Relaxed structures: In2S2Te

A uniaxial stress strained In2S2Te along [0001]. Positive strain is tensile. Indices refer to the conventional cell of the ordered crystal (R3m). The atoms and the rest of the lattice relaxed, so that the only stress is the imposed one.

In2S2Te (R3m), unstable to distortion according to a learned potential, relaxed in r2SCAN+D3(BJ) (VASP):
{"group": "R3m", "cell": {"a": 3.913, "c": 28.496}, "sites": [["In", "3a", 0, 0, 0.7873], ["In", "3a", 0, 0, 0.9992], ["S", "3a", 0, 0, 0.1618], ["S", "3a", 0, 0, 0.3921], ["Te", "3a", 0, 0, 0.6064]]}

In2S2Te (R3m), -0.75% uniaxial strain along [0001], relaxed in r2SCAN+D3(BJ) (VASP):
{"group": "R3m", "cell": {"a": 3.918, "c": 28.281}, "sites": [["In", "3a", 0, 0, 0.0012], ["In", "3a", 0, 0, 0.2123], ["S", "3a", 0, 0, 0.6078], ["S", "3a", 0, 0, 0.8377], ["Te", "3a", 0, 0, 0.3941]]}

In2S2Te (R3m), -0.75% uniaxial strain along [0001], relaxed in rev-vdW-DF2 (VASP):
{"group": "R3m", "cell": {"a": 3.918, "c": 28.382}, "sites": [["In", "3a", 0, 0, 0.0005], ["In", "3a", 0, 0, 0.212], ["S", "3a", 0, 0, 0.6082], ["S", "3a", 0, 0, 0.836], ["Te", "3a", 0, 0, 0.3965]]}

In2S2Te (R3m), -1.5% uniaxial strain along [0001], relaxed in r2SCAN+D3(BJ) (VASP):
{"group": "R3m", "cell": {"a": 3.923, "c": 28.068}, "sites": [["In", "3a", 0, 0, 0.788], ["In", "3a", 0, 0, 0.9985], ["S", "3a", 0, 0, 0.1628], ["S", "3a", 0, 0, 0.3922], ["Te", "3a", 0, 0, 0.6054]]}

In2S2Te (R3m), -1.5% uniaxial strain along [0001], relaxed in rev-vdW-DF2 (VASP):
{"group": "R3m", "cell": {"a": 3.924, "c": 28.167}, "sites": [["In", "3a", 0, 0, 0.0008], ["In", "3a", 0, 0, 0.2117], ["S", "3a", 0, 0, 0.6081], ["S", "3a", 0, 0, 0.8355], ["Te", "3a", 0, 0, 0.397]]}

In2S2Te (R3m), -2.25% uniaxial strain along [0001], relaxed in r2SCAN+D3(BJ) (VASP):
{"group": "R3m", "cell": {"a": 3.928, "c": 27.854}, "sites": [["In", "3a", 0, 0, 0.7883], ["In", "3a", 0, 0, 0.9981], ["S", "3a", 0, 0, 0.1632], ["S", "3a", 0, 0, 0.3923], ["Te", "3a", 0, 0, 0.6049]]}

In2S2Te (R3m), -2.25% uniaxial strain along [0001], relaxed in rev-vdW-DF2 (VASP):
{"group": "R3m", "cell": {"a": 3.931, "c": 27.953}, "sites": [["In", "3a", 0, 0, 0.7886], ["In", "3a", 0, 0, 0.9988], ["S", "3a", 0, 0, 0.165], ["S", "3a", 0, 0, 0.3919], ["Te", "3a", 0, 0, 0.6026]]}

In2S2Te (R3m), -2.25% uniaxial strain along [0001], other dimensions held, relaxed in r2SCAN+D3(BJ) (VASP):
{"group": "R3m", "cell": {"a": 3.913, "c": 27.854}, "sites": [["In", "3a", 0, 0, 0.7883], ["In", "3a", 0, 0, 0.9982], ["S", "3a", 0, 0, 0.1635], ["S", "3a", 0, 0, 0.3923], ["Te", "3a", 0, 0, 0.6046]]}

In2S2Te (R3m), -2.25% uniaxial strain along [0001], other dimensions held, relaxed in rev-vdW-DF2 (VASP):
{"group": "R3m", "cell": {"a": 3.912, "c": 27.953}, "sites": [["In", "3a", 0, 0, 0.7886], ["In", "3a", 0, 0, 0.9989], ["S", "3a", 0, 0, 0.1653], ["S", "3a", 0, 0, 0.3919], ["Te", "3a", 0, 0, 0.6022]]}
